Relaxed crystal structures

LaSc2AlN4 (Cmcm), relaxed in r2SCAN+rVV10:
{"group": "Cmcm", "cell": {"a": 3.265, "b": 11.112, "c": 11.113}, "sites": [["La", "4c", 0, 0.1071, 0.25], ["Sc", "8f", 0, 0.3684, 0.0399], ["Al", "4c", 0, 0.8381, 0.25], ["N", "8f", 0, 0.2616, 0.6175], ["N", "4c", 0, 0.4259, 0.25], ["N", "4a", 0, 0, 0]]}

LaPr2AlN4 (Ima2), relaxed in r2SCAN+rVV10:
{"group": "Ima2", "cell": {"a": 17.004, "b": 5.524, "c": 5.619}, "sites": [["La", "4a", 0, 0, 0], ["Pr", "8c", 0.1437, 0.0056, 0.5031], ["Al", "4b", 0.25, 0.947, 1.0179], ["N", "4a", 0, 0, 0.5549], ["N", "8c", 0.1437, 0.0657, 0.0541], ["N", "4b", 0.25, 0.8042, 0.7302]]}

NaAlZr2N4 (Cmcm), relaxed in r2SCAN+rVV10:
{"group": "Cmcm", "cell": {"a": 3.262, "b": 11.178, "c": 11.263}, "sites": [["Na", "4c", 0, 0.0866, 0.25], ["Zr", "8f", 0, 0.3671, 0.0438], ["Al", "4c", 0, 0.8239, 0.25], ["N", "8f", 0, 0.2537, 0.6054], ["N", "4c", 0, 0.4066, 0.25], ["N", "4a", 0, 0, 0]]}

In2GaAlN4 (R3m), relaxed in r2SCAN+rVV10:
{"group": "R3m", "cell": {"a": 3.318, "c": 32.988}, "sites": [["In", "3a", 0, 0, 0], ["In", "3a", 0, 0, 0.7574], ["Ga", "3a", 0, 0, 0.5083], ["Al", "3a", 0, 0, 0.251], ["N", "3a", 0, 0, 0.0646], ["N", "3a", 0, 0, 0.3072], ["N", "3a", 0, 0, 0.5674], ["N", "3a", 0, 0, 0.8231]]}

In2GaAlAs4 (R3m), relaxed in r2SCAN+rVV10:
{"group": "R3m", "cell": {"a": 4.146, "c": 40.81}, "sites": [["In", "3a", 0, 0, 0], ["In", "3a", 0, 0, 0.7546], ["Ga", "3a", 0, 0, 0.5045], ["Al", "3a", 0, 0, 0.2496], ["As", "3a", 0, 0, 0.064], ["As", "3a", 0, 0, 0.3094], ["As", "3a", 0, 0, 0.5647], ["As", "3a", 0, 0, 0.8191]]}

Tl2InAlP4 (I-4), relaxed in r2SCAN+rVV10:
{"group": "I-4", "cell": {"a": 5.838, "c": 11.645}, "sites": [["In", "2a", 0, 0, 0], ["Tl", "2b", 0, 0, 0.5], ["Tl", "2c", 0, 0.5, 0.25], ["Al", "2d", 0, 0.5, 0.75], ["P", "8g", 0.2285, 0.2636, 0.8695]]}

In2GaAlAs4 (I-4), relaxed in r2SCAN+rVV10:
{"group": "I-4", "cell": {"a": 5.874, "c": 11.671}, "sites": [["Ga", "2a", 0, 0, 0], ["In", "2b", 0, 0, 0.5], ["In", "2c", 0, 0.5, 0.25], ["Al", "2d", 0, 0.5, 0.75], ["As", "8g", 0.2241, 0.2498, 0.8749]]}
